Relaxed structures from a DFT study of an N vacancy in a stack of orthorhombic Hf0.5Zr0.5O2 between TiN(111) electrodes with 5.6 more O per nm²

They can include metastable forms and reference structures, such as a clean host or a free molecule. Learned potentials proposed many of the starting structures, and made any amorphous part.

A periodic cell (Hf36N59O162Ti80Zr36), relaxed in r2SCAN:
373
Lattice="15.1531 0 0 0 10.5307 0 -0.4786 1.3889 25.1728" pbc="T T T"
Ti 1.731 2.495 0.026
Ti 7.705 2.518 0.016
Ti 10.652 2.509 0
Ti 4.678 2.557 0.02
Ti 9.192 5.082 0.034
Ti 6.172 5.206 -0.002
Ti 12.296 5.229 0.008
Ti 1.709 7.773 0.042
Ti 4.658 7.83 0.015
Ti 7.748 7.81 0.006
Ti 9.184 10.328 0.042
Ti 3.181 10.373 0.048
Ti 3.213 5.13 0.069
Ti 10.732 7.817 0.068
N 12.254 3.445 1.005
N 1.679 0.773 1.128
N 4.689 0.788 1.123
N 7.703 0.775 1.134
N 10.722 0.769 1.097
N 13.783 0.837 1.053
N 0.186 3.439 1.075
N 6.203 3.433 1.115
N 1.654 6.03 1.115
N 7.705 6.043 1.121
N 10.757 6.016 1.082
N 4.698 6.071 1.145
N 13.794 6.086 1.107
N 0.146 8.706 1.075
N 6.208 8.694 1.108
N 12.271 8.713 1.107
N 3.196 3.398 1.163
N 9.198 3.369 1.168
N 9.24 8.633 1.194
N 3.183 8.662 1.169
Ti 9.222 1.649 2.314
Ti 0.136 1.661 2.271
Ti 3.171 1.662 2.311
Ti 6.195 1.663 2.31
Ti 12.289 1.689 2.259
Ti 1.668 4.296 2.287
Ti 4.705 4.293 2.324
Ti 7.704 4.279 2.331
Ti 10.736 4.276 2.271
Ti 13.787 4.315 2.259
Ti 0.135 6.942 2.302
Ti 3.2 6.939 2.326
Ti 6.196 6.934 2.318
Ti 9.162 6.882 2.292
Ti 12.347 6.92 2.266
Ti 7.725 9.544 2.324
Ti 1.671 9.569 2.289
Ti 4.692 9.558 2.316
Ti 10.753 9.627 2.28
Ti 13.782 9.595 2.27
N 10.752 2.545 3.53
N 1.656 2.55 3.535
N 13.788 2.564 3.506
N 0.141 5.186 3.527
N 12.268 5.189 3.511
N 1.654 7.814 3.535
N 13.782 7.829 3.517
N 0.142 10.457 3.527
N 12.272 10.467 3.514
N 4.693 2.532 3.567
N 7.712 2.525 3.572
N 3.176 5.176 3.557
N 6.201 5.159 3.574
N 9.228 5.157 3.554
N 4.696 7.804 3.573
N 7.721 7.788 3.572
N 3.18 10.443 3.559
N 6.202 10.423 3.568
N 9.227 10.424 3.563
Ti 1.647 0.807 4.788
Ti 4.698 0.781 4.818
Ti 7.705 0.767 4.814
Ti 10.747 0.795 4.784
Ti 13.777 0.813 4.755
Ti 0.142 3.434 4.77
Ti 3.174 3.421 4.797
Ti 6.209 3.384 4.839
Ti 9.229 3.422 4.792
Ti 12.28 3.442 4.751
Ti 4.693 6.045 4.817
Ti 7.709 6.03 4.821
Ti 10.748 5.989 4.797
Ti 1.65 6.067 4.788
Ti 13.777 6.066 4.776
Ti 6.213 8.643 4.822
Ti 0.137 8.694 4.762
Ti 3.17 8.688 4.799
Ti 9.164 8.721 4.841
Ti 12.347 8.748 4.793
N 12.271 1.707 5.934
N 12.256 6.975 5.909
N 10.755 9.588 5.923
N 6.197 1.619 6.03
N 0.143 1.68 5.966
N 3.172 1.696 5.956
N 9.25 1.66 5.971
N 7.725 4.241 6.045
N 1.65 4.318 5.952
N 4.673 4.275 5.998
N 10.751 4.333 5.958
N 13.776 4.312 5.966
N 6.192 6.885 6.03
N 9.261 6.926 5.953
N 0.15 6.951 5.973
N 3.173 6.955 5.952
N 4.68 9.541 5.993
N 1.646 9.586 5.957
N 13.787 9.584 5.976
N 7.716 9.508 6.054
Ti 1.692 2.574 7.047
Ti 10.778 2.591 7.027
Ti 3.14 5.224 7.05
Ti 12.246 5.24 7.036
Ti 1.707 7.837 7.047
Ti 10.778 7.861 7.001
Ti 12.219 10.49 7.03
Ti 7.73 2.433 7.114
Ti 4.661 2.538 7.099
Ti 13.78 2.562 7.056
Ti 6.19 5.111 7.101
Ti 0.147 5.197 7.056
Ti 9.24 5.212 7.087
Ti 7.736 7.68 7.119
Ti 4.654 7.807 7.096
Ti 13.766 7.801 7.061
Ti 6.193 10.377 7.106
Ti 0.145 10.468 7.053
Ti 3.147 10.493 7.051
Ti 9.27 10.46 7.086
O 1.62 0.847 8.337
O 10.758 0.87 8.268
O 3.165 3.493 8.289
O 12.3 3.503 8.318
O 1.623 6.115 8.341
O 10.754 6.162 8.273
O 3.168 8.76 8.293
O 12.301 8.77 8.298
O 4.564 0.635 8.535
O 7.559 0.631 8.531
O 13.957 0.811 8.519
O 6.356 3.242 8.53
O 9.36 3.263 8.527
O -0.034 3.439 8.527
O 4.554 5.902 8.531
O 7.561 5.886 8.511
O 13.95 6.072 8.517
O 6.368 8.517 8.538
O 9.365 8.525 8.51
O -0.049 8.702 8.536
Hf 0.467 1.783 9.785
Hf 13.457 4.416 9.776
Hf 0.465 7.046 9.79
Hf 8.017 9.457 9.848
Hf 13.459 9.672 9.765
Hf 5.87 1.561 9.893
Hf 8.036 4.187 9.87
Hf 5.853 6.823 9.889
Hf 10.609 1.953 10
Hf 3.298 4.586 10.018
Hf 10.58 7.201 10.017
Hf 3.305 9.852 10.021
O 12.077 5.791 10.61
O 12.085 11.08 10.622
O 1.838 3.183 10.651
O 9.248 5.744 10.715
O 1.837 8.448 10.651
O 4.599 3.136 10.779
O 12.018 3.256 10.85
O 4.609 8.411 10.786
O 12.015 8.526 10.817
O 9.306 11.067 10.75
O 1.91 0.639 10.871
O 7.215 2.593 10.945
O 6.649 5.195 10.893
O 1.901 5.901 10.874
O 7.216 7.834 10.941
O 6.704 10.487 10.945
O 14.508 3.188 11.137
O 14.562 5.823 11.148
O 14.502 8.447 11.148
O 14.572 11.075 11.128
O 9.434 8.635 11.187
O 4.444 0.671 11.261
O 9.479 3.298 11.256
O 4.428 5.943 11.26
Zr 13.043 1.91 12.14
Zr 3.072 2.117 12.092
Zr 10.857 4.696 12.084
Zr 3.073 7.384 12.096
Zr 10.853 10.013 12.054
Zr 0.894 4.556 12.175
Zr 13.037 7.202 12.155
Zr 0.899 9.824 12.169
O 10.66 6.812 12.265
Zr 8.441 1.685 12.412
Zr 5.469 4.334 12.418
Zr 8.458 7.016 12.413
Zr 5.456 9.617 12.443
O 1.648 3.065 13.441
O 11.824 3.197 13.399
O 12.4 5.637 13.372
O 7.078 5.767 13.412
O 2.123 5.851 13.439
O 1.645 8.337 13.447
O 6.894 8.394 13.439
O 11.902 8.537 13.415
O 12.294 10.98 13.415
O 2.107 11.11 13.448
O 6.87 3.123 13.46
O 7.024 11.023 13.458
O 4.315 2.663 13.696
O 4.331 7.935 13.695
O 9.604 10.535 13.663
O 9.659 5.202 13.764
O 14.194 2.437 13.881
O -0.194 5.061 13.931
O 14.198 7.697 13.88
O -0.241 10.354 13.884
O 9.214 2.57 14.077
O 4.711 5.241 14.091
O 9.205 7.865 14.123
O 4.682 10.513 14.111
Hf 10.908 1.597 14.611
Hf 10.933 6.867 14.563
Hf 0.714 1.564 14.709
Hf 5.819 1.635 14.741
Hf 3.026 4.24 14.657
Hf 8.101 4.245 14.722
Hf 13.253 4.181 14.664
Hf 0.72 6.828 14.705
Hf 5.847 6.89 14.722
Hf 3.011 9.502 14.673
Hf 8.095 9.534 14.73
Hf 13.248 9.487 14.686
O 12.192 5.602 15.848
O 11.854 2.958 15.9
O 11.845 8.228 15.898
O 12.19 10.858 15.923
O 1.748 2.949 15.961
O 6.786 2.999 16.007
O 2.097 5.586 15.972
O 7.133 5.629 15.966
O 1.752 8.211 15.97
O 6.795 8.268 15.993
O 2.079 10.848 15.986
O 7.126 10.903 15.988
O 9.831 6.35 16.335
O 9.815 1.068 16.366
O 4.12 3.704 16.4
O 4.118 8.973 16.408
O 14.248 8.952 16.435
O -0.303 1.032 16.451
O 4.777 1.123 16.515
O 9.145 3.733 16.468
O 14.227 3.68 16.451
O -0.287 6.306 16.451
O 4.788 6.392 16.488
O 9.139 9.028 16.487
Zr 13.193 1.927 17.215
Zr 8.194 1.95 17.249
Zr 10.831 4.595 17.157
Zr 8.223 7.209 17.244
Zr 13.205 7.212 17.182
Zr 10.816 9.849 17.222
Zr 3.11 1.958 17.287
Zr 0.726 4.566 17.26
Zr 5.748 4.591 17.268
Zr 3.124 7.216 17.275
Zr 0.72 9.835 17.298
Zr 5.749 9.851 17.267
O 12.19 5.857 18.41
O 11.824 3.221 18.459
O 7.133 5.907 18.525
O 11.849 8.485 18.468
O 12.182 11.128 18.527
O 7.139 11.158 18.537
O 1.757 3.266 18.575
O 6.809 3.277 18.58
O 2.08 5.889 18.563
O 1.775 8.53 18.584
O 6.794 8.535 18.585
O 2.067 11.169 18.584
O 14.254 2.532 18.927
O 9.777 5.201 18.866
O 14.252 7.842 18.924
O 9.196 2.548 18.981
O 4.15 2.592 19.02
O -0.319 5.195 18.969
O 4.711 5.209 18.987
O 9.209 7.83 18.964
O 4.161 7.853 19.009
O -0.314 10.449 19.027
O 4.718 10.475 18.995
O 9.789 10.452 18.961
Hf 13.158 4.266 19.693
Hf 10.891 6.9 19.723
Hf 0.695 1.671 19.823
Hf 5.815 1.671 19.777
Hf 10.841 1.656 19.776
Hf 3.09 4.298 19.842
Hf 8.207 4.306 19.794
Hf 0.692 6.925 19.771
Hf 5.817 6.932 19.781
Hf 3.129 9.55 19.845
Hf 8.17 9.543 19.806
Hf 13.162 9.521 19.765
O 12.155 5.584 20.916
O 11.845 2.967 21.037
O 11.819 8.242 21.033
O 7.097 5.576 21.077
O 7.105 10.852 21.084
O 12.192 10.915 21.137
O 1.701 2.976 21.167
O 6.765 2.981 21.183
O 2.065 5.622 21.16
O 1.682 8.247 21.181
O 6.802 8.213 21.202
O 2.117 10.87 21.172
O 14.214 3.626 21.333
O 9.697 6.238 21.284
O 9.228 3.612 21.436
O -0.355 6.337 21.403
O 4.722 6.283 21.412
O 14.166 8.959 21.42
O 9.731 11.512 21.405
O 4.745 11.557 21.423
O 4.121 3.643 21.542
O 4.132 8.875 21.548
O 9.216 8.879 21.471
O -0.313 11.54 21.52
Zr 8.194 1.923 22.243
Zr 10.819 9.8 22.239
Zr 3.148 1.922 22.265
Zr 13.273 2.057 22.345
Zr 10.846 4.663 22.288
Zr 3.126 7.105 22.313
Zr 8.219 7.094 22.285
Zr 0.603 9.794 22.268
Zr 0.461 4.689 22.359
Zr 5.689 4.679 22.397
Zr 5.683 9.922 22.405
Zr 13.273 7.249 22.524
O 11.709 6.246 23.298
O 14.063 5.458 23.603
O 11.836 3.179 23.729
O 11.838 8.752 23.739
O -0.3 2.998 23.814
O 9.568 5.29 23.797
O 7.026 5.818 23.754
O -0.27 8.381 23.813
O 7.18 10.994 23.783
O 5.718 3.179 23.9
O 1.452 5.693 23.903
O 4.227 5.701 23.862
O 5.717 8.463 23.926
O 1.218 10.897 23.929
O 4.221 10.947 23.86
O 13.31 11.135 23.88
O 8.65 2.836 23.998
O 2.728 2.964 23.974
O 8.723 8.18 23.982
O 2.711 8.268 23.963
O 10.218 10.867 23.972
Ti 13.386 3.996 25.079
Ti -0.366 6.606 25.104
Ti 13.303 9.239 25.109
Ti -0.299 11.88 25.148
Ti 11.782 11.848 25.155
Ti 5.715 11.852 25.162
